Relaxed structures: Pm-3m Cu3Au(100) on Cmcm ZrSi(010)

1 cell of Cu3Au(100) on 1 of ZrSi(010), with [001] along [001]; the film is strained by +1.0% and +0.7% in the plane and −1.1% along its normal. The learned potential PET-MAD placed the film on the substrate, for up to three pairs of terminations. DFT then relaxed up to 6 Å on each side of the interface, with the rest of the substrate held and the rest of the film rigid, and the same atoms of each slab alone.

The interface (4 Au, 12 Cu, 6 Si and 6 Zr atoms), relaxed in r2SCAN+rVV10:
28
Lattice="3.7506 0 0 0 3.7628 0 0 0 40.96" pbc="T T F"
Si 0.936 3.761 6.693
Zr 2.811 1.88 7.206
Zr 0.937 3.762 9.391
Si 2.812 1.882 9.992
Si 0.938 1.881 11.553
Zr 2.813 0 12.225
Zr 0.938 1.881 14.303
Si 2.813 0 14.975
Si 0.938 0.001 16.538
Zr 2.814 1.882 17.19
Zr 0.94 0.001 19.276
Si 2.816 1.883 19.97
Cu 2.816 0.002 21.492
Cu 0.941 1.883 21.492
Au 0.942 0.002 23.349
Cu 2.817 1.883 23.363
Cu 2.818 0.002 25.172
Cu 0.942 1.883 25.172
Au 0.943 0.002 26.998
Cu 2.818 1.883 26.998
Cu 2.818 0.002 28.841
Cu 0.943 1.883 28.841
Au 0.942 0.002 30.662
Cu 2.816 1.883 30.673
Cu 2.816 0.006 32.505
Cu 0.935 1.883 32.503
Cu 2.814 1.884 34.202
Au 0.939 0 34.34

The slab of Cmcm ZrSi(010) alone (6 Si and 6 Zr atoms), relaxed in r2SCAN+rVV10:
12
Lattice="3.7506 0 0 0 3.7628 0 0 0 26.88" pbc="T T F"
Si 0.936 3.761 6.866
Zr 2.811 1.88 7.378
Zr 0.937 3.762 9.564
Si 2.812 1.882 10.165
Si 0.938 1.881 11.726
Zr 2.813 0 12.398
Zr 0.938 1.881 14.476
Si 2.813 0 15.148
Si 0.938 0 16.736
Zr 2.813 1.882 17.332
Zr 0.938 0.002 19.534
Si 2.813 1.883 20.044

The strained slab of Pm-3m Cu3Au(100) alone (4 Au and 12 Cu atoms), relaxed in r2SCAN+rVV10:
16
Lattice="3.7506 0 0 0 3.7628 0 0 0 25.92" pbc="T T F"
Cu 2.822 0.002 6.585
Cu 0.946 1.884 6.588
Au 0.947 0.003 8.359
Cu 2.822 1.884 8.35
Cu 2.823 0.004 10.183
Cu 0.947 1.885 10.183
Au 0.949 0.004 12.017
Cu 2.824 1.885 12.017
Cu 2.824 0.004 13.86
Cu 0.949 1.885 13.86
Au 0.948 0.004 15.68
Cu 2.822 1.885 15.691
Cu 2.822 0.008 17.523
Cu 0.941 1.885 17.522
Cu 2.819 1.886 19.22
Au 0.945 0.002 19.358

The interface (4 Au, 12 Cu, 6 Si and 6 Zr atoms), relaxed in r2SCAN+rVV10:
28
Lattice="3.7506 0 0 0 3.7628 0 0 0 40.96" pbc="T T F"
Si 0.936 3.761 6.64
Zr 2.811 1.88 7.152
Zr 0.937 3.762 9.338
Si 2.812 1.882 9.939
Si 0.938 1.881 11.5
Zr 2.813 0 12.172
Zr 0.938 1.881 14.25
Si 2.813 0 14.922
Si 0.938 0.001 16.479
Zr 2.814 1.882 17.142
Zr 0.94 0.002 19.212
Si 2.815 1.884 19.9
Au 2.816 0.003 21.617
Cu 0.941 1.885 21.57
Cu 0.941 0.004 23.455
Cu 2.817 1.886 23.464
Au 2.817 0.005 25.284
Cu 0.942 1.886 25.276
Cu 0.942 0.005 27.107
Cu 2.817 1.887 27.107
Au 2.817 0.005 28.95
Cu 0.942 1.887 28.95
Cu 0.941 0.005 30.781
Cu 2.815 1.886 30.781
Au 2.816 0.005 32.622
Cu 0.941 1.887 32.629
Cu 0.939 0.003 34.405
Cu 2.814 1.884 34.403

The strained slab of Pm-3m Cu3Au(100) alone (4 Au and 12 Cu atoms), relaxed in r2SCAN+rVV10:
16
Lattice="3.7506 0 0 0 3.7628 0 0 0 25.92" pbc="T T F"
Au 2.818 0.01 6.57
Cu 0.942 1.892 6.71
Cu 0.943 0.01 8.402
Cu 2.818 1.892 8.403
Au 2.818 0.011 10.23
Cu 0.943 1.892 10.207
Cu 0.944 0.011 12.06
Cu 2.819 1.892 12.06
Au 2.819 0.011 13.903
Cu 0.944 1.892 13.903
Cu 0.943 0.011 15.734
Cu 2.817 1.892 15.734
Au 2.817 0.01 17.575
Cu 0.942 1.892 17.582
Cu 0.941 0.009 19.358
Cu 2.816 1.889 19.356
